Relaxed crystal structures

Sn4SeS3 (Pm), relaxed in r2SCAN+rVV10:
{"group": "Pm", "cell": {"a": 4.497, "b": 3.996, "c": 11.244, "beta": 89.98}, "sites": [["Sn", "1a", 0, 0, 0], ["Sn", "1a", 0.2271, 0, 0.4886], ["Sn", "1b", 0.4645, 0.5, 0.7326], ["Sn", "1b", 0.7298, 0.5, 0.2288], ["Se", "1a", 0.8786, 0, 0.7583], ["S", "1a", 0.3501, 0, 0.2587], ["S", "1b", 0.3759, 0.5, 0.9643], ["S", "1b", 0.8478, 0.5, 0.4571]]}
